Relaxed structures from a DFT study of S substituting for Al at the coincidence interface of Al-terminated θ-CuAl2(001) with two sheets of graphene

They can include metastable forms and reference structures, such as a clean host or a free molecule. Learned potentials proposed many of the starting structures, and made any amorphous part.

A periodic cell (Al59C80Cu30S), relaxed in r2SCAN+rVV10 with the first 58 atoms held:
170
Lattice="5.9905 5.9905 0 -11.981 5.9905 0 -0.4196 -0.4196 19.7198" pbc="T T T"
C -1.664 1.918 14.944
C -3.055 2.309 14.935
C 0.729 2.502 14.941
C -0.66 2.914 14.92
C -5.859 3.106 14.927
C -7.25 3.51 14.918
C -1.061 4.307 14.917
C -2.451 4.716 14.936
C -7.655 4.902 14.927
C -9.041 5.315 14.938
C -0.06 5.302 14.94
C -5.254 5.507 14.93
C 3.722 5.499 14.941
C 2.335 5.91 14.925
C -2.864 6.102 14.932
C -4.254 6.506 14.918
C -9.45 6.704 14.92
C -10.842 7.105 14.925
C 1.934 7.302 14.92
C -8.452 7.706 14.935
C 0.545 7.71 14.938
C -4.659 7.897 14.932
C -6.044 8.309 14.936
C -2.257 8.504 14.942
C -8.843 9.097 14.944
C -6.454 9.7 14.917
C -7.846 10.1 14.92
C -5.459 10.701 14.94
C -1.261 0.516 14.996
C 1.737 3.51 14.996
C -3.456 3.708 14.985
C -4.858 4.113 14.963
C 1.332 4.911 14.953
C -6.648 5.902 14.963
C -11.84 6.102 14.953
C -0.46 6.701 14.998
C -1.862 7.109 14.981
C -7.053 7.305 14.985
C -3.652 8.898 14.981
C -4.059 10.301 14.998
Cu -1.098 0.675 17.244
Cu 1.895 3.673 17.244
Cu -3.961 3.789 17.232
Cu -6.971 6.799 17.232
Cu -0.973 6.787 17.231
Cu -3.974 9.788 17.231
Al -3.086 1.701 18.49
Al -6.033 2.825 18.484
Al -0.11 2.755 18.494
Al -7.935 4.728 18.484
Al -1.942 4.727 18.487
Al 3.975 4.66 18.494
Al -10.982 5.792 18.486
Al -4.933 5.828 18.483
Al 1.022 5.769 18.486
Al -9.06 7.675 18.49
Al -3.03 7.73 18.478
Al -6.034 8.819 18.487
Al 1.445 2.111 1.097
Al -1.549 3.224 1.077
Al -5.631 5.128 1.073
Al 0.344 5.116 1.103
Al -8.631 6.218 1.097
Al -2.641 6.231 1.094
Al 3.329 6.207 1.099
Al -4.538 8.129 1.095
Al 1.46 8.123 1.085
Al -7.538 9.214 1.09
Al -1.535 9.232 1.107
Al -5.64 11.101 1.096
Cu -0.603 1.182 2.265
Cu -3.591 4.176 2.264
Cu 2.396 4.168 2.287
Cu -6.589 7.16 2.271
Cu -0.59 7.176 2.27
Cu -3.591 10.165 2.302
Al -2.639 2.141 3.437
Al -1.55 5.136 3.448
Al -10.528 6.227 3.437
Al -4.554 6.205 3.447
Al -5.63 9.195 3.448
Al -5.629 3.214 3.457
Al 0.375 3.229 3.467
Al -7.563 5.122 3.489
Al 4.436 5.129 3.458
Al 1.437 6.19 3.467
Al -8.613 8.139 3.462
Al -2.629 8.13 3.476
Cu -0.607 1.212 4.635
Cu -3.586 4.162 4.641
Cu 2.422 4.181 4.701
Cu -6.586 7.138 4.66
Cu -0.585 7.155 4.65
Cu -3.616 10.134 4.718
Al -5.655 11.139 5.695
Al -4.534 2.113 5.798
Al 1.456 2.141 5.821
Al -1.524 3.244 5.813
Al -5.652 5.076 5.794
Al 0.384 5.122 5.845
Al -2.629 6.202 5.785
Al -7.504 9.171 5.78
Al -8.675 6.187 5.858
Al 3.355 6.218 5.857
Al -4.563 8.085 5.872
Al -1.558 9.175 5.856
Cu -0.619 1.176 7.069
Cu -3.578 4.172 7.07
Cu -6.599 7.127 7.069
Cu -0.573 7.149 7.092
Cu 2.476 4.161 7.195
Cu -3.599 10.115 7.164
Al 4.771 4.856 7.864
Al -2.679 2.117 8.064
Al -5.582 3.184 8.105
Al 0.321 3.253 8.087
Al -7.418 5.05 8.073
Al -1.535 5.112 8.092
Al -4.543 6.2 8.061
Al 1.484 6.256 8.105
Al -8.688 7.978 8.06
Al -2.646 7.978 8.076
Al -10.62 6.307 8.188
S -5.227 10.187 8.829
C -3.064 2.347 11.632
C -4.458 2.752 11.628
C -0.668 2.947 11.644
C -2.061 3.351 11.633
C 1.729 3.546 11.646
C 0.335 3.95 11.639
C -4.863 4.146 11.64
C 2.732 4.549 11.647
C -2.466 4.744 11.63
C -3.86 5.149 11.641
C -0.069 5.343 11.632
C -1.463 5.748 11.632
C 2.328 5.941 11.639
C 0.934 6.346 11.626
C 3.331 6.944 11.648
C 0.529 7.74 11.63
C -0.864 8.145 11.648
C -1.267 0.55 11.677
C 1.129 1.149 11.681
C -0.264 1.554 11.668
C 2.132 2.153 11.66
C -7.26 3.547 11.662
C 4.125 4.145 11.674
C -6.256 4.55 11.654
C 5.129 5.148 11.711
C -9.057 5.343 11.688
C -10.449 5.747 11.721
C -6.659 5.942 11.657
C -8.053 6.346 11.661
C -4.263 6.542 11.666
C -5.656 6.947 11.67
C -1.868 7.141 11.654
C -3.261 7.545 11.682
C -8.456 7.74 11.658
C -6.058 8.339 11.702
C -7.451 8.743 11.673
C -3.665 8.937 11.717
C -5.057 9.341 11.749
C -2.662 9.94 11.689
C -5.461 10.735 11.757
Cu -1.041 0.732 19.605
Cu 1.952 3.731 19.61
Cu -4 3.768 19.591
Cu -6.996 6.763 19.596
Cu -1.006 6.764 19.606
Cu -3.997 9.754 19.608

A periodic cell (Al59C80Cu30S), relaxed in r2SCAN+rVV10 with the first 58 atoms held:
170
Lattice="5.9905 5.9905 0 -11.981 5.9905 0 -0.4196 -0.4196 19.7198" pbc="T T T"
C -1.664 1.918 14.944
C -3.055 2.309 14.935
C 0.729 2.502 14.941
C -0.66 2.914 14.92
C -5.859 3.106 14.927
C -7.25 3.51 14.918
C -1.061 4.307 14.917
C -2.451 4.716 14.936
C -7.655 4.902 14.927
C -9.041 5.315 14.938
C -0.06 5.302 14.94
C -5.254 5.507 14.93
C 3.722 5.499 14.941
C 2.335 5.91 14.925
C -2.864 6.102 14.932
C -4.254 6.506 14.918
C -9.45 6.704 14.92
C -10.842 7.105 14.925
C 1.934 7.302 14.92
C -8.452 7.706 14.935
C 0.545 7.71 14.938
C -4.659 7.897 14.932
C -6.044 8.309 14.936
C -2.257 8.504 14.942
C -8.843 9.097 14.944
C -6.454 9.7 14.917
C -7.846 10.1 14.92
C -5.459 10.701 14.94
C -1.261 0.516 14.996
C 1.737 3.51 14.996
C -3.456 3.708 14.985
C -4.858 4.113 14.963
C 1.332 4.911 14.953
C -6.648 5.902 14.963
C -11.84 6.102 14.953
C -0.46 6.701 14.998
C -1.862 7.109 14.981
C -7.053 7.305 14.985
C -3.652 8.898 14.981
C -4.059 10.301 14.998
Cu -1.098 0.675 17.244
Cu 1.895 3.673 17.244
Cu -3.961 3.789 17.232
Cu -6.971 6.799 17.232
Cu -0.973 6.787 17.231
Cu -3.974 9.788 17.231
Al -3.086 1.701 18.49
Al -6.033 2.825 18.484
Al -0.11 2.755 18.494
Al -7.935 4.728 18.484
Al -1.942 4.727 18.487
Al 3.975 4.66 18.494
Al -10.982 5.792 18.486
Al -4.933 5.828 18.483
Al 1.022 5.769 18.486
Al -9.06 7.675 18.49
Al -3.03 7.73 18.478
Al -6.034 8.819 18.487
Al 1.434 2.108 1.101
Al -1.541 3.213 1.087
Al -5.638 5.133 1.067
Al 0.342 5.114 1.096
Al -8.627 6.226 1.092
Al -2.635 6.225 1.09
Al 3.338 6.206 1.103
Al -4.529 8.12 1.085
Al 1.454 8.112 1.087
Al -7.534 9.214 1.085
Al -1.528 9.219 1.1
Al -5.645 11.104 1.106
Cu -0.603 1.168 2.305
Cu -3.6 4.171 2.254
Cu 2.402 4.163 2.28
Cu -6.579 7.173 2.263
Cu -0.595 7.161 2.28
Cu -3.589 10.164 2.271
Al -2.652 2.116 3.434
Al -7.54 5.13 3.448
Al -1.554 5.12 3.449
Al -4.554 6.208 3.434
Al -5.646 3.194 3.461
Al 0.37 3.202 3.455
Al 4.441 5.141 3.493
Al -10.544 6.2 3.479
Al 1.429 6.191 3.461
Al -8.616 8.122 3.457
Al -2.613 8.126 3.458
Al -5.621 9.206 3.459
Cu -3.624 4.173 4.625
Cu -6.57 7.16 4.64
Cu -0.568 1.192 4.722
Cu 2.429 4.164 4.669
Cu -0.605 7.136 4.694
Cu -3.572 10.146 4.652
Al -1.57 3.231 5.691
Al -4.548 2.11 5.811
Al -5.655 5.097 5.802
Al 0.393 5.082 5.777
Al -8.609 6.202 5.786
Al -2.645 6.2 5.848
Al -4.527 8.101 5.798
Al -7.487 9.216 5.8
Al -1.533 9.176 5.84
Al 1.488 2.139 5.877
Al 3.383 6.246 5.866
Al -5.597 11.118 5.86
Cu -3.583 4.182 7.056
Cu 2.444 4.176 7.08
Cu -6.585 7.148 7.07
Cu -3.563 10.131 7.091
Cu -0.543 1.17 7.167
Cu -0.582 7.08 7.182
Al -1.276 4.785 7.859
Al -5.647 3.235 8.082
Al 4.529 4.984 8.082
Al -7.502 5.096 8.078
Al -10.381 6.209 8.086
Al -4.539 6.224 8.061
Al 1.589 6.266 8.058
Al -8.609 8.115 8.072
Al -2.69 8.054 8.084
Al -5.586 9.141 8.116
Al -2.738 2.213 8.189
S -0.62 2.796 8.827
C -4.513 2.782 11.65
C -7.313 3.575 11.643
C 4.068 4.175 11.637
C -6.31 4.578 11.649
C 2.675 4.578 11.65
C -9.111 5.372 11.638
C -10.505 5.777 11.649
C -6.715 5.971 11.64
C 2.273 5.972 11.65
C -8.108 6.375 11.636
C 0.879 6.376 11.643
C -4.318 6.57 11.646
C -5.711 6.974 11.635
C -1.922 7.17 11.647
C -3.315 7.574 11.648
C -8.513 7.769 11.637
C 0.474 7.769 11.637
C -0.919 8.173 11.639
C -6.116 8.367 11.626
C -7.509 8.772 11.629
C -3.718 8.966 11.64
C -5.112 9.371 11.631
C -2.715 9.97 11.639
C -5.517 10.764 11.646
C -1.321 0.582 11.687
C -2.715 0.985 11.671
C 1.071 1.181 11.683
C -0.319 1.584 11.726
C 2.074 2.184 11.665
C -3.119 2.378 11.679
C -0.724 2.978 11.748
C -2.116 3.381 11.719
C 1.671 3.576 11.676
C 0.279 3.98 11.712
C -4.918 4.175 11.654
C -2.521 4.773 11.678
C -3.914 5.177 11.657
C 5.072 5.178 11.652
C -0.124 5.371 11.67
C -1.518 5.776 11.661
Cu -1.039 0.728 19.616
Cu 1.952 3.729 19.611
Cu -4 3.765 19.592
Cu -6.996 6.763 19.593
Cu -1.006 6.761 19.599
Cu -3.997 9.755 19.605

A periodic cell (Al59C80Cu30S), relaxed in r2SCAN+rVV10 with the first 58 atoms held:
170
Lattice="5.9905 5.9905 0 -11.981 5.9905 0 -0.4196 -0.4196 19.7198" pbc="T T T"
C -1.664 1.918 14.944
C -3.055 2.309 14.935
C 0.729 2.502 14.941
C -0.66 2.914 14.92
C -5.859 3.106 14.927
C -7.25 3.51 14.918
C -1.061 4.307 14.917
C -2.451 4.716 14.936
C -7.655 4.902 14.927
C -9.041 5.315 14.938
C -0.06 5.302 14.94
C -5.254 5.507 14.93
C 3.722 5.499 14.941
C 2.335 5.91 14.925
C -2.864 6.102 14.932
C -4.254 6.506 14.918
C -9.45 6.704 14.92
C -10.842 7.105 14.925
C 1.934 7.302 14.92
C -8.452 7.706 14.935
C 0.545 7.71 14.938
C -4.659 7.897 14.932
C -6.044 8.309 14.936
C -2.257 8.504 14.942
C -8.843 9.097 14.944
C -6.454 9.7 14.917
C -7.846 10.1 14.92
C -5.459 10.701 14.94
C -1.261 0.516 14.996
C 1.737 3.51 14.996
C -3.456 3.708 14.985
C -4.858 4.113 14.963
C 1.332 4.911 14.953
C -6.648 5.902 14.963
C -11.84 6.102 14.953
C -0.46 6.701 14.998
C -1.862 7.109 14.981
C -7.053 7.305 14.985
C -3.652 8.898 14.981
C -4.059 10.301 14.998
Cu -1.098 0.675 17.244
Cu 1.895 3.673 17.244
Cu -3.961 3.789 17.232
Cu -6.971 6.799 17.232
Cu -0.973 6.787 17.231
Cu -3.974 9.788 17.231
Al -3.086 1.701 18.49
Al -6.033 2.825 18.484
Al -0.11 2.755 18.494
Al -7.935 4.728 18.484
Al -1.942 4.727 18.487
Al 3.975 4.66 18.494
Al -10.982 5.792 18.486
Al -4.933 5.828 18.483
Al 1.022 5.769 18.486
Al -9.06 7.675 18.49
Al -3.03 7.73 18.478
Al -6.034 8.819 18.487
Al 1.437 2.106 1.094
Al -1.545 3.222 1.089
Al -5.615 5.131 1.074
Al 0.347 5.121 1.093
Al -8.63 6.224 1.082
Al -2.638 6.229 1.091
Al 3.325 6.208 1.095
Al -4.526 8.124 1.081
Al 1.467 8.128 1.082
Al -7.54 9.214 1.074
Al -1.528 9.233 1.099
Al -5.644 11.1 1.104
Cu -6.574 7.17 2.244
Cu -0.613 1.174 2.269
Cu -3.577 4.177 2.28
Cu 2.394 4.165 2.267
Cu -0.581 7.174 2.257
Cu -3.588 10.164 2.275
Al 0.361 3.208 3.443
Al -7.547 5.118 3.428
Al -4.524 6.213 3.441
Al 1.452 6.206 3.448
Al -8.624 8.132 3.421
Al -5.623 9.221 3.449
Al -2.627 2.149 3.473
Al -5.604 3.213 3.461
Al -1.542 5.139 3.457
Al 4.426 5.144 3.466
Al -10.549 6.216 3.46
Al -2.615 8.134 3.465
Cu -6.576 7.167 4.59
Cu -0.565 7.169 4.631
Cu -0.602 1.207 4.664
Cu -3.579 4.179 4.679
Cu 2.392 4.179 4.656
Cu -3.596 10.172 4.683
Al -8.66 6.242 5.732
Al 1.459 2.141 5.776
Al -5.644 5.071 5.796
Al 0.328 5.128 5.801
Al -2.587 6.211 5.802
Al 3.356 6.219 5.815
Al -4.492 8.116 5.803
Al -1.574 9.177 5.806
Al -7.551 9.254 5.812
Al -5.637 11.168 5.828
Al -4.547 2.132 5.85
Al -1.552 3.223 5.856
Cu -6.596 7.17 6.859
Cu -0.585 1.173 7.137
Cu -3.616 4.158 7.148
Cu 2.375 4.153 7.07
Cu -0.573 7.164 7.103
Cu -3.661 10.178 7.157
Al -10.305 6.488 7.944
Al -2.685 2.056 8.098
Al -5.773 3.301 8.051
Al 0.32 3.274 8.08
Al -1.533 5.116 8.106
Al 4.392 5.134 8.106
Al -7.603 5.156 8.112
Al 1.474 6.17 8.104
Al -4.346 6.254 8.098
Al -2.591 8.148 8.12
Al -5.783 9.273 8.081
S -6.33 7.044 9.035
C -0.437 1.378 11.647
C -1.83 1.782 11.649
C 0.761 6.172 11.647
C -0.033 -0.014 11.658
C 1.959 1.979 11.677
C 0.566 2.382 11.651
C -4.631 2.578 11.665
C -6.024 2.983 11.672
C 2.962 2.981 11.697
C -2.235 3.177 11.655
C -3.628 3.581 11.674
C 0.161 3.775 11.651
C -1.232 4.179 11.655
C -6.428 4.376 11.717
C 2.558 4.373 11.667
C -7.821 4.78 11.708
C 1.165 4.777 11.652
C -4.032 4.974 11.711
C 4.954 4.973 11.675
C 3.561 5.377 11.665
C -10.621 5.573 11.666
C -1.636 5.573 11.659
C -3.03 5.977 11.697
C -8.225 6.174 11.741
C -9.617 6.576 11.687
C -0.633 6.577 11.65
C 3.157 6.77 11.657
C 1.764 7.175 11.655
C -3.434 7.37 11.712
C -1.036 7.969 11.659
C -2.43 8.373 11.675
C -5.23 9.166 11.72
C -6.624 9.57 11.719
C -2.834 9.767 11.681
C -4.227 10.169 11.682
C -5.425 5.378 11.764
C -5.828 6.771 11.819
C -7.224 7.176 11.805
C -4.826 7.773 11.766
C -7.626 8.568 11.751
Cu -1.041 0.729 19.605
Cu 1.951 3.728 19.6
Cu -3.992 3.767 19.596
Cu -6.995 6.76 19.584
Cu -1.005 6.766 19.597
Cu -3.997 9.755 19.599

A periodic cell (Al60C80Cu30), relaxed in r2SCAN+rVV10 with the first 58 atoms held:
170
Lattice="5.9905 5.9905 0 -11.981 5.9905 0 -0.4196 -0.4196 19.7198" pbc="T T T"
C -1.664 1.918 14.944
C -3.055 2.309 14.935
C 0.729 2.502 14.941
C -0.66 2.914 14.92
C -5.859 3.106 14.927
C -7.25 3.51 14.918
C -1.061 4.307 14.917
C -2.451 4.716 14.936
C -7.655 4.902 14.927
C -9.041 5.315 14.938
C -0.06 5.302 14.94
C -5.254 5.507 14.93
C 3.722 5.499 14.941
C 2.335 5.91 14.925
C -2.864 6.102 14.932
C -4.254 6.506 14.918
C -9.45 6.704 14.92
C -10.842 7.105 14.925
C 1.934 7.302 14.92
C -8.452 7.706 14.935
C 0.545 7.71 14.938
C -4.659 7.897 14.932
C -6.044 8.309 14.936
C -2.257 8.504 14.942
C -8.843 9.097 14.944
C -6.454 9.7 14.917
C -7.846 10.1 14.92
C -5.459 10.701 14.94
C -1.261 0.516 14.996
C 1.737 3.51 14.996
C -3.456 3.708 14.985
C -4.858 4.113 14.963
C 1.332 4.911 14.953
C -6.648 5.902 14.963
C -11.84 6.102 14.953
C -0.46 6.701 14.998
C -1.862 7.109 14.981
C -7.053 7.305 14.985
C -3.652 8.898 14.981
C -4.059 10.301 14.998
Cu -1.098 0.675 17.244
Cu 1.895 3.673 17.244
Cu -3.961 3.789 17.232
Cu -6.971 6.799 17.232
Cu -0.973 6.787 17.231
Cu -3.974 9.788 17.231
Al -3.086 1.701 18.49
Al -6.033 2.825 18.484
Al -0.11 2.755 18.494
Al -7.935 4.728 18.484
Al -1.942 4.727 18.487
Al 3.975 4.66 18.494
Al -10.982 5.792 18.486
Al -4.933 5.828 18.483
Al 1.022 5.769 18.486
Al -9.06 7.675 18.49
Al -3.03 7.73 18.478
Al -6.034 8.819 18.487
Al 1.437 2.109 1.109
Al -1.546 3.215 1.099
Al -5.63 5.134 1.088
Al 0.341 5.121 1.11
Al -8.628 6.227 1.101
Al -2.636 6.23 1.101
Al 3.328 6.206 1.11
Al -4.53 8.125 1.101
Al 1.458 8.124 1.102
Al -7.543 9.212 1.099
Al -1.532 9.225 1.108
Al -5.642 11.104 1.109
Cu -0.608 1.169 2.294
Cu -3.588 4.179 2.285
Cu 2.388 4.163 2.297
Cu -6.582 7.173 2.285
Cu -0.591 7.173 2.292
Cu -3.587 10.169 2.291
Al -2.631 2.142 3.473
Al -5.62 3.211 3.477
Al 0.361 3.202 3.485
Al -7.548 5.142 3.476
Al -1.557 5.142 3.477
Al 4.423 5.132 3.484
Al -10.548 6.203 3.476
Al -4.553 6.208 3.468
Al 1.433 6.202 3.48
Al -8.619 8.132 3.475
Al -2.624 8.136 3.475
Al -5.619 9.202 3.475
Cu -0.596 1.173 4.689
Cu -3.59 4.175 4.679
Cu 2.394 4.173 4.694
Cu -6.587 7.171 4.68
Cu -0.597 7.171 4.691
Cu -3.588 10.163 4.688
Al -4.536 2.127 5.843
Al -1.537 3.227 5.836
Al -5.645 5.119 5.829
Al -8.637 6.222 5.843
Al -2.648 6.221 5.844
Al -4.54 8.113 5.841
Al -7.532 9.219 5.842
Al -5.639 11.107 5.845
Al 1.452 2.126 5.851
Al 0.347 5.125 5.853
Al 3.346 6.223 5.852
Al -1.541 9.215 5.852
Cu -0.59 1.176 7.14
Cu -3.592 4.173 7.124
Cu 2.398 4.182 7.147
Cu -6.593 7.17 7.128
Cu -0.6 7.17 7.146
Cu -3.588 10.159 7.139
Al -2.652 2.12 8.103
Al -5.662 3.255 8.096
Al 0.319 3.256 8.098
Al -7.503 5.096 8.095
Al -1.523 5.093 8.097
Al 4.488 5.087 8.096
Al -10.491 6.244 8.096
Al -4.541 6.222 8.1
Al 1.494 6.275 8.093
Al -8.664 8.096 8.097
Al -2.702 8.063 8.087
Al -5.658 9.231 8.101
C -0.372 1.343 11.615
C -1.764 1.747 11.616
C 0.632 2.346 11.616
C -4.564 2.542 11.616
C -5.958 2.946 11.616
C -2.168 3.141 11.616
C -3.561 3.545 11.616
C 0.227 3.74 11.618
C -1.165 4.144 11.619
C -6.362 4.339 11.622
C 2.623 4.339 11.615
C -7.755 4.743 11.616
C 1.231 4.743 11.615
C -3.966 4.938 11.617
C -5.359 5.342 11.619
C 3.626 5.342 11.616
C -10.555 5.537 11.614
C -1.57 5.537 11.614
C -11.949 5.941 11.616
C -2.963 5.941 11.619
C -8.159 6.137 11.616
C 0.827 6.137 11.613
C -9.552 6.541 11.62
C -0.566 6.541 11.613
C -5.763 6.736 11.617
C 3.223 6.735 11.62
C -7.156 7.14 11.616
C 1.83 7.14 11.619
C -3.367 7.334 11.621
C -4.759 7.738 11.619
C -9.956 7.933 11.621
C -0.97 7.933 11.613
C -2.364 8.337 11.614
C -7.56 8.533 11.615
C -8.954 8.937 11.616
C -5.164 9.131 11.614
C -6.557 9.536 11.619
C -2.768 9.731 11.614
C -4.16 10.135 11.614
C -6.961 10.928 11.618
Cu -1.041 0.731 19.618
Cu 1.95 3.73 19.62
Cu -3.998 3.766 19.607
Cu -6.994 6.763 19.605
Cu -1.005 6.763 19.612
Cu -3.997 9.755 19.611

A periodic cell (Al59C80Cu30S), relaxed in r2SCAN+rVV10 with the first 58 atoms held:
170
Lattice="5.9905 5.9905 0 -11.981 5.9905 0 -0.4196 -0.4196 19.7198" pbc="T T T"
C -1.664 1.918 14.944
C -3.055 2.309 14.935
C 0.729 2.502 14.941
C -0.66 2.914 14.92
C -5.859 3.106 14.927
C -7.25 3.51 14.918
C -1.061 4.307 14.917
C -2.451 4.716 14.936
C -7.655 4.902 14.927
C -9.041 5.315 14.938
C -0.06 5.302 14.94
C -5.254 5.507 14.93
C 3.722 5.499 14.941
C 2.335 5.91 14.925
C -2.864 6.102 14.932
C -4.254 6.506 14.918
C -9.45 6.704 14.92
C -10.842 7.105 14.925
C 1.934 7.302 14.92
C -8.452 7.706 14.935
C 0.545 7.71 14.938
C -4.659 7.897 14.932
C -6.044 8.309 14.936
C -2.257 8.504 14.942
C -8.843 9.097 14.944
C -6.454 9.7 14.917
C -7.846 10.1 14.92
C -5.459 10.701 14.94
C -1.261 0.516 14.996
C 1.737 3.51 14.996
C -3.456 3.708 14.985
C -4.858 4.113 14.963
C 1.332 4.911 14.953
C -6.648 5.902 14.963
C -11.84 6.102 14.953
C -0.46 6.701 14.998
C -1.862 7.109 14.981
C -7.053 7.305 14.985
C -3.652 8.898 14.981
C -4.059 10.301 14.998
Cu -1.098 0.675 17.244
Cu 1.895 3.673 17.244
Cu -3.961 3.789 17.232
Cu -6.971 6.799 17.232
Cu -0.973 6.787 17.231
Cu -3.974 9.788 17.231
Al -3.086 1.701 18.49
Al -6.033 2.825 18.484
Al -0.11 2.755 18.494
Al -7.935 4.728 18.484
Al -1.942 4.727 18.487
Al 3.975 4.66 18.494
Al -10.982 5.792 18.486
Al -4.933 5.828 18.483
Al 1.022 5.769 18.486
Al -9.06 7.675 18.49
Al -3.03 7.73 18.478
Al -6.034 8.819 18.487
Al 1.43 2.109 1.13
Al -1.531 3.218 1.083
Al -5.634 5.139 1.083
Al 0.364 5.12 1.108
Al -8.634 6.236 1.104
Al -2.631 6.245 1.087
Al 3.334 6.189 1.104
Al -4.534 8.122 1.095
Al 1.474 8.112 1.072
Al -7.546 9.213 1.114
Al -1.525 9.221 1.093
Al -5.648 11.1 1.111
Cu -3.583 4.201 2.248
Cu -0.613 1.152 2.323
Cu 2.402 4.147 2.341
Cu -6.582 7.173 2.297
Cu -0.577 7.169 2.273
Cu -3.578 10.162 2.272
Al -2.645 2.16 3.386
Al -5.607 3.216 3.421
Al -1.525 5.132 3.437
Al 1.468 6.189 3.441
Al 0.375 3.178 3.521
Al -7.537 5.144 3.463
Al 4.438 5.082 3.494
Al -10.538 6.189 3.475
Al -4.553 6.214 3.458
Al -8.613 8.121 3.513
Al -2.6 8.117 3.45
Al -5.592 9.17 3.469
Cu -3.576 4.188 4.635
Cu -0.601 1.152 4.717
Cu -6.586 7.165 4.718
Cu -0.525 7.152 4.666
Cu -3.556 10.129 4.659
Cu 2.393 4.127 4.774
Al -4.478 2.165 5.762
Al -1.551 3.279 5.804
Al -5.615 5.127 5.838
Al -8.632 6.163 5.841
Al -2.582 6.226 5.794
Al -4.509 8.081 5.836
Al -1.483 9.206 5.798
Al -5.609 11.028 5.81
Al 1.418 2.071 5.907
Al 0.378 5.095 5.903
Al -7.582 9.141 5.971
S 3.314 6.68 6.243
Cu -3.57 4.197 7.075
Cu -0.438 7.151 7.11
Cu -3.538 10.09 7.101
Cu -0.598 1.146 7.205
Cu -6.587 7.135 7.206
Cu 2.334 3.98 7.328
Al -5.529 3.186 8.102
Al 0.117 3.313 8.117
Al -7.433 4.98 8.083
Al 4.446 4.997 8.12
Al -4.426 6.283 8.061
Al -8.85 7.745 8.115
Al -2.514 8.082 8.076
Al -5.572 9.181 8.138
Al -1.624 5.253 8.155
Al 1.681 6.236 8.166
Al -2.565 2.312 8.309
Al -10.726 5.914 8.261
C -1.327 0.522 11.645
C 1.069 1.123 11.631
C -0.323 1.526 11.639
C 2.072 2.125 11.626
C -3.123 2.318 11.638
C -4.518 2.724 11.63
C -0.727 2.918 11.635
C -2.12 3.323 11.633
C -7.317 3.518 11.637
C 1.669 3.518 11.629
C 0.276 3.922 11.629
C -4.922 4.117 11.634
C 4.064 4.116 11.626
C -6.314 4.521 11.639
C 2.672 4.521 11.629
C -2.526 4.716 11.625
C -3.918 5.12 11.629
C 5.068 5.12 11.636
C -9.113 5.314 11.626
C -0.128 5.314 11.623
C -10.508 5.719 11.626
C -1.521 5.72 11.62
C -6.718 5.913 11.629
C 2.269 5.913 11.633
C -8.111 6.317 11.621
C 0.875 6.318 11.62
C -4.322 6.513 11.629
C -5.715 6.917 11.626
C 3.272 6.916 11.646
C -1.926 7.113 11.631
C -3.319 7.517 11.635
C -8.516 7.711 11.616
C 0.47 7.712 11.624
C -0.923 8.116 11.63
C -6.12 8.309 11.621
C -7.512 8.714 11.617
C -3.722 8.909 11.634
C -5.116 9.313 11.627
C -2.719 9.912 11.633
C -5.521 10.706 11.635
Cu -1.039 0.727 19.626
Cu 1.953 3.722 19.632
Cu -3.993 3.772 19.59
Cu -6.998 6.765 19.611
Cu -1.004 6.761 19.598
Cu -3.997 9.756 19.606
